Relaxed structures from a DFT study of C on Si's site near the interface of SiO2 on 4H-SiC(1-100)

They can include metastable forms and reference structures, such as a clean host or a free molecule. Learned potentials proposed many of the starting structures, and made any amorphous part.

A periodic cell (C81H4O69Si111, charge +2), relaxed in r2SCAN:
265
Lattice="12.3112 0 0 0 10.0772 0 -0.1149 0.7693 25.09" pbc="T T T"
C 4.615 7.187 0.147
Si 7.633 5.163 0.175
Si 4.539 5.274 0.162
C 7.771 7.067 0.197
C 1.5 7.178 0.232
H 3.044 10.025 0.169
Si 10.761 5.139 0.341
Si 1.49 5.288 0.302
C 10.752 7.031 0.367
C 6.086 4.572 1.047
Si 6.172 7.769 1.042
Si 6.106 2.688 1.129
Si 3.037 2.778 1.113
C 9.163 4.537 1.123
Si 3.065 7.758 1.117
Si -0.006 2.647 1.152
Si 9.195 2.693 1.218
C 0.001 4.533 1.173
C 3.045 4.671 1.179
Si 9.223 7.756 1.189
Si 12.292 7.757 1.173
C 3.052 9.626 1.194
C 9.202 9.65 1.173
C 12.244 9.635 1.189
C 6.176 9.651 1.154
Si 1.507 0.19 2.032
Si 4.603 0.198 2.01
C 1.538 2.083 2.03
C 4.561 2.097 2.002
Si 7.674 0.185 2.078
Si 10.732 0.182 2.086
C 7.643 2.081 2.064
C 10.752 2.077 2.071
C 6.156 7.112 2.85
Si 3.054 5.247 2.936
Si 6.12 5.213 2.86
Si 9.192 5.209 2.902
Si 12.29 5.199 2.939
C 3.061 7.133 2.915
C 9.215 7.104 2.946
C 12.293 7.098 2.941
Si 1.52 2.699 3.808
Si 4.579 2.702 3.787
Si 7.661 2.699 3.818
Si 10.75 2.699 3.826
C 1.523 4.589 3.842
C 4.594 4.593 3.8
C 7.653 4.587 3.795
C 10.736 4.587 3.816
Si 1.52 7.743 3.813
Si 4.61 7.747 3.77
Si 7.67 7.731 3.8
Si 10.754 7.73 3.827
C 1.507 9.63 3.82
C 4.602 9.633 3.802
C 7.675 9.618 3.844
C 10.742 9.617 3.851
Si 3.055 0.174 4.688
Si 6.13 0.176 4.696
Si 9.209 0.177 4.724
Si 12.286 0.181 4.713
C -0.022 2.079 4.712
C 3.053 2.071 4.699
C 6.12 2.071 4.687
C 9.207 2.075 4.718
Si 1.5 5.225 5.605
Si 4.597 5.223 5.565
Si 7.678 5.223 5.565
Si 10.743 5.223 5.587
C 1.513 7.114 5.609
C 4.601 7.115 5.573
C 7.671 7.111 5.59
C 10.748 7.113 5.61
Si 6.133 2.685 6.447
C 6.128 4.575 6.446
Si 3.045 2.685 6.464
Si 9.214 2.701 6.483
Si 12.28 2.703 6.477
C 3.067 4.577 6.487
C 9.209 4.591 6.482
C 12.272 4.594 6.504
Si 3.059 7.733 6.472
Si 6.135 7.735 6.463
Si 9.21 7.742 6.483
Si 12.28 7.742 6.495
C -0.029 9.629 6.498
C 3.046 9.619 6.481
C 6.136 9.618 6.482
C 9.214 9.629 6.505
C 4.596 2.043 7.319
C 1.501 2.078 7.363
C 7.665 2.073 7.357
C 10.752 2.087 7.399
Si 4.591 10.214 7.355
Si 1.506 10.259 7.369
Si 7.673 10.255 7.365
Si 10.752 10.265 7.389
Si 6.173 5.228 8.2
Si 3.011 5.232 8.262
Si 9.222 5.231 8.252
Si 12.26 5.232 8.279
C 3.049 7.106 8.276
C 6.143 7.103 8.254
C 9.206 7.121 8.274
C 12.269 7.122 8.293
C 4.622 4.504 8.955
Si 4.602 2.634 9.075
Si 1.49 2.695 9.126
Si 7.663 2.696 9.116
C 7.67 4.588 9.098
Si 7.672 7.753 9.149
C 4.591 9.568 9.147
C 7.677 9.631 9.149
Si 10.757 2.715 9.177
C 1.492 4.589 9.159
C 10.727 4.608 9.215
Si 4.608 7.661 9.163
Si 1.501 7.757 9.153
Si 10.725 7.756 9.182
C 1.5 9.638 9.159
C 10.754 9.643 9.179
C 3.061 2.048 9.925
C 6.117 2.045 9.984
C 9.192 2.082 10.019
Si 3.057 10.219 10.016
Si 6.123 10.229 10.005
Si 9.215 10.271 10.041
C -0.013 2.105 10.11
Si -0.026 10.278 10.085
Si 7.539 5.296 10.82
Si 1.514 5.281 10.905
C 1.498 7.156 10.938
Si 10.709 5.275 11.004
C 4.615 6.939 10.988
C 7.657 7.157 10.95
C 10.694 7.163 11.004
C 4.559 5.367 11.204
C 5.791 4.638 11.341
Si 3.073 2.761 11.6
Si 5.963 2.747 11.71
C 3.195 4.715 11.672
Si 9.191 2.686 11.768
C 9.039 4.561 11.762
Si 3.078 7.707 11.791
Si -0.046 7.783 11.827
C 3.073 9.576 11.797
C 6.099 9.641 11.774
C 9.206 9.709 11.84
Si -0.016 2.778 11.914
C -0.037 4.666 11.918
Si 6.145 7.755 11.872
Si 9.164 7.832 11.885
C -0.026 9.651 11.892
C 1.63 2.116 12.637
C 4.498 2.105 12.625
C 7.558 2.158 12.609
Si 7.616 10.311 12.646
C 10.714 2.119 12.709
Si 1.568 10.258 12.69
Si 4.574 10.281 12.676
Si 10.751 10.314 12.791
O 8.76 4.926 13.214
O 3.263 6.997 13.273
O 12.238 7.108 13.324
Si 3.037 5.399 13.454
O 6.38 7.445 13.498
O 8.957 7.558 13.514
Si 0.091 5.509 13.613
H 10.675 2.494 13.742
O 2.119 2.575 13.951
O 7.458 2.665 14.032
O 1.592 5.234 14.142
H 4.613 9.835 14.083
Si 3.757 2.815 14.152
Si 7.725 4.219 14.171
O 7.584 9.726 14.172
O 1.731 9.78 14.225
O 4.062 4.446 14.293
Si 7.647 8.095 14.362
O 10.804 9.867 14.358
O 11.384 5.058 14.783
O 6.875 5.024 15.173
O 4.206 2.14 15.518
O 2.779 7.772 15.738
Si 1.748 9.032 15.663
O 0.226 8.528 15.914
Si 11.186 9.428 15.881
O 7.656 7.806 15.951
O 10.963 3.076 16.444
Si 11.254 4.668 16.359
O 5.056 6.445 16.403
Si 6.058 5.207 16.625
O 9.953 8.677 16.559
O 11.517 0.616 16.802
Si 3.968 7.57 16.834
O 2.242 10.12 16.764
O 9.916 5.381 16.93
Si 4.111 2.875 16.965
O 2.874 3.914 17.042
O 5.412 3.814 17.076
O 4.595 9.07 17.097
O 0.331 4.96 17.172
Si 8.534 8.365 17.258
Si 11.669 2.036 17.48
O 7.256 5.387 17.634
O 0.902 2.459 17.688
Si 1.466 3.971 17.835
Si 3.538 10.167 17.753
O 4.075 1.609 17.968
O 7.788 9.646 17.958
Si 8.786 5.558 18.1
O 3.267 7.102 18.215
O 8.79 7.177 18.367
O 11.019 2.143 18.941
O 8.998 4.367 19.185
O 3.15 9.581 19.208
O 1.789 4.364 19.359
Si 8.037 10.211 19.505
Si 3.334 8.002 19.574
O 9.609 9.789 19.606
O 7.918 1.797 19.773
O 4.829 7.785 20.133
Si 8.598 3.242 20.342
O 11.701 8.14 20.331
Si 11.297 2.143 20.546
O 2.092 7.56 20.476
O 7.026 9.322 20.464
Si 10.688 9.361 20.734
Si 1.206 4.338 20.874
O 0.224 3.063 21.003
O 11.563 10.698 21.035
O 9.926 2.764 21.138
O 0.371 5.721 21.075
Si 0.607 7.326 21.073
Si 6.124 8.07 21.061
O 6.952 6.679 21.219
O 7.798 4.183 21.426
O 2.449 4.145 21.928
O 9.683 8.975 21.933
Si 7.81 5.65 22.155
O 9.251 6.424 22.35
O 5.503 8.334 22.524
O 0.613 7.899 22.57
Si 9.384 7.893 23.061
O 2.942 8.951 23.102
Si 2.753 4.5 23.478
Si 1.412 8.789 23.635
Si 4.479 8.923 23.602
O 4.103 5.411 23.747
O 7.311 5.468 23.703
O 0.782 10.305 23.684
O 4.967 10.489 23.734
O 7.652 0.895 23.851
O 10.503 0.866 23.883
O 1.466 5.413 23.897
O 8.007 8.244 23.899
H 10.709 5.484 24.024
O 10.66 8.128 24.043
Si 6.176 1.113 24.543
Si 11.992 1.035 24.555
Si 9.077 1.202 24.588
O 2.866 3.255 24.56
O 5.965 2.723 24.743
O -0.085 2.654 24.765
O 9.087 2.824 24.809

A periodic cell (C81H4O69Si111, charge -1, net moment 1 μB), relaxed in r2SCAN:
265
Lattice="12.3112 0 0 0 10.0772 0 -0.1149 0.7693 25.09" pbc="T T T"
Si 7.633 5.173 0.192
Si 4.538 5.285 0.179
C 7.769 7.078 0.207
C 1.501 7.19 0.242
C 4.614 7.199 0.157
H 3.044 10.038 0.177
Si 1.491 5.3 0.32
Si 10.763 5.151 0.356
C 10.753 7.043 0.373
Si 6.105 2.7 1.143
Si 3.037 2.791 1.131
C 9.164 4.549 1.128
C 6.084 4.584 1.056
Si 3.066 7.771 1.137
Si 6.171 7.78 1.06
Si -0.004 2.658 1.165
Si 9.195 2.705 1.228
C 0.003 4.545 1.181
C 3.045 4.685 1.19
Si 9.224 7.766 1.2
Si 12.292 7.768 1.188
C 3.053 9.64 1.201
C 12.246 9.647 1.195
C 6.176 9.664 1.162
C 9.202 9.662 1.179
Si 4.601 0.213 2.029
C 1.539 2.097 2.038
C 4.561 2.111 2.01
Si 1.51 0.203 2.05
Si 7.674 0.199 2.093
Si 10.734 0.194 2.099
C 7.642 2.095 2.068
C 10.753 2.089 2.071
Si 6.118 5.226 2.884
Si 9.191 5.221 2.919
C -0.013 7.111 2.945
C 3.063 7.148 2.921
C 6.157 7.126 2.855
C 9.218 7.118 2.946
Si -0.012 5.209 2.96
Si 3.056 5.259 2.958
Si 1.524 2.716 3.83
Si 4.578 2.721 3.809
Si 7.659 2.715 3.834
Si 10.752 2.712 3.837
C 4.593 4.612 3.814
C 7.654 4.603 3.8
C 10.74 4.599 3.812
Si 7.674 7.746 3.812
Si 10.759 7.741 3.839
Si 1.524 7.755 3.835
Si 4.611 7.762 3.791
C 1.51 9.644 3.826
C 7.676 9.634 3.845
C 4.603 9.652 3.807
C 1.528 4.606 3.858
C 10.745 9.629 3.852
Si 3.057 0.196 4.712
Si 6.131 0.2 4.713
Si 9.212 0.191 4.735
Si 12.288 0.192 4.729
C -0.022 2.09 4.711
C 3.054 2.093 4.712
C 6.119 2.092 4.695
C 9.209 2.088 4.713
Si 1.525 5.234 5.647
Si 4.596 5.237 5.603
Si 7.667 5.236 5.589
Si 10.75 5.232 5.596
C 1.523 7.13 5.614
C 4.605 7.135 5.574
C 7.677 7.129 5.581
C 10.757 7.123 5.605
Si -0.029 2.713 6.493
Si 3.049 2.72 6.497
Si 6.127 2.719 6.472
Si 9.216 2.714 6.492
C 3.077 4.609 6.543
C 6.128 4.603 6.465
C 9.217 4.603 6.468
C 12.275 4.602 6.498
Si -0.024 7.747 6.511
Si 3.067 7.75 6.498
Si 6.143 7.761 6.469
Si 9.217 7.751 6.488
C -0.026 9.635 6.498
C 3.055 9.643 6.486
C 6.134 9.65 6.478
C 9.219 9.639 6.498
C 7.671 2.087 7.345
C 1.497 2.082 7.361
C 4.593 2.114 7.357
C 10.752 2.094 7.397
Si 1.51 10.266 7.386
Si 4.594 10.277 7.375
Si 7.677 10.275 7.37
Si 10.754 10.272 7.4
Si 6.141 5.246 8.243
C 6.166 7.131 8.221
Si 9.224 5.232 8.251
Si 12.268 5.225 8.293
C -0.035 7.119 8.286
C 3.067 7.127 8.279
C 9.22 7.127 8.256
Si 3.076 5.239 8.371
Si 1.487 2.696 9.141
Si 7.663 2.714 9.117
Si 4.586 2.753 9.135
C 7.678 4.595 9.055
Si 4.646 7.712 9.139
Si 7.687 7.762 9.141
C 4.601 9.601 9.125
C 7.685 9.645 9.136
Si 10.752 2.719 9.196
C 1.479 4.581 9.154
C 10.728 4.609 9.21
Si 1.514 7.733 9.17
Si 10.734 7.749 9.186
C 1.499 9.622 9.158
C 10.754 9.64 9.174
C 4.678 4.691 9.316
C 3.045 2.032 9.918
C 6.106 2.066 9.938
C 9.191 2.09 10.022
Si 3.063 10.21 10.016
Si 6.125 10.265 9.987
Si 9.216 10.286 10.047
C -0.022 2.093 10.115
Si -0.024 10.266 10.09
C 5.036 5.375 10.73
Si 7.632 5.248 10.781
Si 1.454 5.181 10.948
C 4.751 6.916 10.88
C 1.508 7.085 10.928
C 7.706 7.139 10.915
Si 10.687 5.254 11.032
C 10.707 7.148 10.989
Si 2.98 2.712 11.617
Si 5.991 2.717 11.665
C 6.101 4.623 11.665
Si 3.149 7.555 11.746
C 6.127 9.654 11.741
Si 9.175 2.704 11.8
C 2.858 4.488 11.789
C 9.07 4.575 11.751
Si -0.028 7.739 11.806
Si 6.189 7.773 11.798
C 3.093 9.476 11.77
C 9.205 9.709 11.835
Si -0.027 2.735 11.949
C 12.197 4.635 11.948
Si 9.179 7.828 11.866
C -0.034 9.6 11.876
C 4.482 2.062 12.562
C 7.533 2.165 12.586
Si 4.577 10.25 12.627
C 1.582 1.955 12.662
C 10.699 2.079 12.721
Si 1.573 10.146 12.674
Si 7.615 10.358 12.654
Si 10.752 10.286 12.791
O 8.579 5.014 13.086
O 3.294 6.853 13.224
O 12.222 7.096 13.315
Si 7.009 4.547 13.407
Si 2.953 5.251 13.398
O 6.4 7.499 13.436
O 8.986 7.592 13.507
Si 0.072 5.495 13.624
H 10.649 2.47 13.747
O 7.191 2.934 13.805
O 2.104 2.408 13.968
H 4.627 9.798 14.035
Si 3.739 2.729 14.101
O 1.542 5.247 14.231
O 1.724 9.61 14.199
O 7.594 9.747 14.174
O 3.966 4.347 14.326
Si 7.655 8.116 14.311
O 10.821 9.816 14.371
O 11.358 5.111 14.825
O 6.53 5.183 14.781
O 4.203 2.038 15.472
Si 1.76 8.944 15.657
O 2.791 7.687 15.765
O 7.635 7.835 15.908
Si 11.185 9.394 15.895
O 0.228 8.496 15.985
Si 6.114 5.137 16.331
Si 11.361 4.688 16.379
O 11.038 3.099 16.459
O 5.097 6.385 16.532
O 9.948 8.665 16.618
O 2.286 10.066 16.726
O 11.512 0.605 16.806
Si 3.987 7.492 16.85
Si 4.222 2.812 16.887
O 5.519 3.753 16.928
O 2.99 3.84 17.106
O 0.486 4.918 17.135
O 7.502 5.206 17.114
O 4.626 8.994 17.102
O 10.188 5.461 17.164
Si 8.483 8.345 17.223
Si 11.713 2.027 17.462
O 0.955 2.406 17.713
Si 3.59 10.133 17.699
Si 1.561 3.909 17.83
O 4.192 1.548 17.916
Si 8.796 5.516 17.981
O 7.766 9.634 17.961
O 3.243 7.087 18.242
O 8.611 7.12 18.319
O 11.046 2.148 18.926
O 8.834 4.362 19.143
O 3.177 9.595 19.179
O 1.822 4.319 19.375
Si 8.015 10.199 19.493
Si 3.33 8.021 19.561
O 9.591 9.79 19.614
O 7.883 1.78 19.787
O 4.812 7.786 20.156
Si 8.546 3.248 20.314
O 11.695 8.163 20.355
Si 11.282 2.169 20.526
O 2.088 7.623 20.492
O 7.018 9.312 20.476
Si 10.672 9.381 20.741
Si 1.213 4.339 20.868
O 11.533 0.65 21.045
O 0.2 3.087 21.023
O 9.903 2.802 21.086
O 0.398 5.74 21.057
Si 0.613 7.349 21.078
Si 6.11 8.068 21.07
O 6.93 6.672 21.24
O 7.781 4.176 21.447
O 2.441 4.149 21.946
O 9.674 8.985 21.943
Si 7.801 5.648 22.163
O 9.241 6.432 22.346
O 5.497 8.343 22.536
O 0.617 7.899 22.585
Si 9.377 7.899 23.068
O 2.94 8.969 23.115
Si 2.748 4.514 23.494
Si 4.479 8.933 23.619
O 7.315 5.476 23.715
Si 1.41 8.796 23.651
O 0.774 10.311 23.685
O 4.971 10.5 23.739
O 4.099 5.426 23.755
O 7.651 0.908 23.86
O 10.502 0.88 23.891
O 1.464 5.431 23.908
O 8.001 8.248 23.902
H 10.71 5.504 24.036
O 10.655 8.133 24.044
Si 11.991 1.046 24.569
Si 6.176 1.124 24.56
Si 9.076 1.214 24.604
O 2.864 3.269 24.57
O 5.963 2.734 24.749
O -0.082 2.665 24.77
O 9.085 2.836 24.814

A periodic cell (C81H4O69Si111, charge -2), relaxed in r2SCAN:
265
Lattice="12.3112 0 0 0 10.0772 0 -0.1149 0.7693 25.09" pbc="T T T"
Si 7.628 5.152 0.179
Si 4.533 5.264 0.177
C 7.764 7.058 0.203
C 1.491 7.169 0.243
C 4.608 7.178 0.158
H 3.037 10.014 0.178
Si 10.75 5.13 0.342
Si 1.48 5.278 0.315
C 10.745 7.023 0.375
C 6.081 4.561 1.04
Si 6.099 2.676 1.139
Si 3.029 2.765 1.124
C 9.156 4.526 1.114
Si 3.057 7.747 1.143
Si 6.166 7.757 1.064
Si 12.294 2.636 1.16
Si 9.185 2.682 1.225
C 12.297 4.522 1.163
C 3.036 4.661 1.177
Si 9.215 7.744 1.205
Si 12.281 7.746 1.194
C 3.044 9.614 1.201
C 6.169 9.64 1.162
C 9.193 9.638 1.18
C 12.233 9.624 1.195
Si 4.593 0.186 2.033
C 1.527 2.071 2.023
C 4.553 2.084 1.997
Si 1.5 0.179 2.051
Si 7.665 0.174 2.099
Si 10.722 0.172 2.104
C 7.636 2.071 2.063
C 10.742 2.067 2.069
Si 3.043 5.23 2.949
Si 6.113 5.199 2.877
Si 9.181 5.196 2.912
Si 12.276 5.185 2.946
C 3.053 7.12 2.92
C 6.149 7.099 2.853
C 9.206 7.093 2.947
C 12.282 7.087 2.944
Si 1.511 2.691 3.817
Si 4.57 2.69 3.801
Si 7.649 2.69 3.832
Si 10.738 2.69 3.841
C 1.499 4.579 3.818
C 4.586 4.58 3.789
C 7.652 4.577 3.783
C 10.722 4.577 3.812
Si 1.511 7.729 3.837
Si 4.602 7.731 3.799
Si 7.662 7.718 3.826
Si 10.743 7.717 3.847
C 1.497 9.618 3.821
C 4.595 9.619 3.805
C 7.667 9.607 3.848
C 10.732 9.607 3.854
Si 3.048 0.163 4.712
Si 6.12 0.165 4.723
Si 9.198 0.168 4.747
Si 12.277 0.171 4.731
C 3.04 2.056 4.686
C 6.112 2.057 4.682
C 9.196 2.067 4.718
C 12.278 2.068 4.705
Si 1.495 5.203 5.604
Si 4.585 5.196 5.586
Si 7.656 5.204 5.583
Si 10.727 5.211 5.608
C 1.504 7.101 5.607
C 4.596 7.098 5.573
C 7.663 7.098 5.593
C 10.737 7.103 5.612
C 3.024 4.572 6.438
C 6.136 4.569 6.426
Si 3.046 2.684 6.471
Si 6.109 2.684 6.465
Si 9.197 2.696 6.506
Si 12.273 2.698 6.491
C 9.196 4.584 6.489
C 12.257 4.585 6.49
Si 3.058 7.711 6.503
Si 6.125 7.714 6.501
Si 9.197 7.729 6.507
Si 12.275 7.728 6.511
C 3.039 9.599 6.479
C 6.13 9.599 6.484
C 9.205 9.62 6.509
C 12.273 9.618 6.496
C 4.582 2.01 7.308
C 1.492 2.066 7.348
C 7.654 2.068 7.358
C 10.742 2.081 7.397
Si 4.585 10.206 7.38
Si 1.504 10.251 7.38
Si 7.658 10.252 7.388
Si 10.744 10.259 7.405
Si 6.07 5.177 8.237
Si 3.077 5.176 8.259
Si 9.182 5.221 8.291
Si 12.263 5.218 8.292
C 3.054 7.081 8.271
C 6.14 7.08 8.259
C 9.198 7.117 8.283
C 12.264 7.114 8.287
C 4.581 4.532 8.968
Si 1.496 2.701 9.128
Si 4.581 2.744 9.051
Si 7.636 2.711 9.139
C 1.49 4.584 9.127
C 7.626 4.592 9.114
Si 1.519 7.732 9.149
C 1.496 9.623 9.148
Si 10.745 2.717 9.197
C 10.72 4.609 9.219
Si 4.615 7.577 9.241
Si 7.652 7.741 9.172
Si 10.726 7.746 9.196
C 4.592 9.537 9.158
C 7.666 9.631 9.156
C 10.748 9.638 9.18
C 3.055 2.039 9.895
C 6.085 2.077 9.967
C 9.183 2.087 10.025
Si 3.063 10.233 10
Si 6.104 10.263 10.013
C -0.017 2.1 10.101
Si -0.022 10.275 10.083
Si 9.204 10.282 10.052
Si 1.597 5.25 10.9
Si 7.537 5.262 10.868
C 1.528 7.148 10.913
Si 10.725 5.271 11.04
C 7.659 7.158 10.964
C 10.713 7.167 11.008
C 4.656 6.949 11.136
Si 3.078 2.781 11.572
Si 5.999 2.773 11.704
C 3.177 4.64 11.687
Si 9.185 2.72 11.794
C 9.073 4.595 11.773
Si 3.09 7.749 11.812
Si -0.008 7.767 11.815
C 3.07 9.61 11.776
C 6.123 9.681 11.784
C 9.21 9.717 11.845
Si 0.003 2.79 11.914
C 0.014 4.673 11.913
C 6.058 4.666 11.943
C 4.631 5.49 11.87
Si 6.148 7.801 11.892
Si 9.17 7.832 11.882
C -0.018 9.642 11.885
C 1.631 2.103 12.625
C 4.501 2.113 12.595
C 7.56 2.175 12.621
Si 4.576 10.313 12.647
C 10.732 2.122 12.701
Si 1.577 10.27 12.666
Si 7.625 10.37 12.669
Si 10.761 10.324 12.774
O 8.682 4.957 13.164
Si 3.287 5.461 13.348
O -0.013 7.108 13.315
O 3.088 7.133 13.314
O 6.404 7.526 13.525
O 8.997 7.596 13.528
Si 7.13 4.478 13.552
Si 0.272 5.513 13.603
H 10.672 2.511 13.727
O 7.306 2.859 13.908
O 2.106 2.528 13.953
Si 3.741 2.82 14.117
O 1.76 5.265 14.118
H 4.596 9.846 14.051
O 1.721 9.779 14.216
O 7.631 9.767 14.198
Si 7.684 8.136 14.349
O 4.073 4.4 14.383
O 10.822 9.87 14.362
O 11.541 5.095 14.794
O 6.736 5.157 14.94
O 4.161 2.078 15.487
Si 1.771 9.034 15.637
O 2.791 7.777 15.781
O 7.684 7.85 15.95
O 0.249 8.547 15.95
Si 11.21 9.447 15.873
Si 11.371 4.713 16.34
Si 6.112 5.18 16.414
O 11.047 3.126 16.46
O 5.077 6.431 16.481
O 9.988 8.724 16.621
O 2.279 10.13 16.746
O 11.553 0.645 16.795
Si 3.99 7.551 16.844
Si 4.193 2.859 16.893
O 5.497 3.787 16.968
O 10.1 5.462 17.005
O 2.97 3.903 17.102
O 4.628 9.051 17.124
O 0.44 4.968 17.197
Si 8.544 8.376 17.245
O 7.372 5.32 17.387
Si 11.727 2.062 17.463
O 0.96 2.457 17.732
Si 3.58 10.184 17.714
Si 1.552 3.964 17.841
O 4.167 1.605 17.939
Si 8.821 5.557 17.997
O 7.794 9.652 17.977
O 3.264 7.12 18.241
O 8.746 7.168 18.349
O 11.054 2.148 18.93
O 8.968 4.383 19.14
O 3.168 9.628 19.192
O 1.844 4.358 19.384
Si 8.035 10.227 19.502
Si 3.337 8.053 19.56
O 9.609 9.821 19.632
O 7.911 1.814 19.771
O 4.823 7.83 20.155
Si 8.595 3.274 20.296
O 11.708 8.174 20.349
Si 11.301 2.173 20.528
O 2.099 7.633 20.49
O 7.031 9.348 20.49
Si 10.69 9.392 20.75
Si 1.226 4.353 20.87
O 0.218 3.096 21.012
O 11.559 0.656 21.054
O 9.925 2.802 21.1
O 0.403 5.749 21.059
Si 0.623 7.356 21.074
Si 6.12 8.096 21.073
O 6.942 6.699 21.226
O 7.8 4.205 21.403
O 2.452 4.147 21.942
O 9.691 8.989 21.947
Si 7.81 5.665 22.144
O 9.252 6.441 22.328
O 5.502 8.341 22.541
O 0.615 7.898 22.583
Si 9.385 7.898 23.068
O 2.937 8.952 23.118
Si 2.747 4.503 23.494
Si 4.474 8.917 23.627
O 4.099 5.413 23.748
O 7.321 5.472 23.691
Si 1.407 8.782 23.66
O 0.771 10.297 23.689
O 4.96 10.486 23.742
O 7.644 0.883 23.859
O 10.492 0.855 23.89
O 1.459 5.417 23.897
O 8.005 8.235 23.898
H 10.693 5.499 24.016
O 10.659 8.124 24.047
Si 11.98 1.023 24.573
Si 6.17 1.102 24.564
Si 9.068 1.189 24.607
O 2.859 3.25 24.558
O 5.962 2.713 24.742
O -0.099 2.643 24.762
O 9.078 2.812 24.809
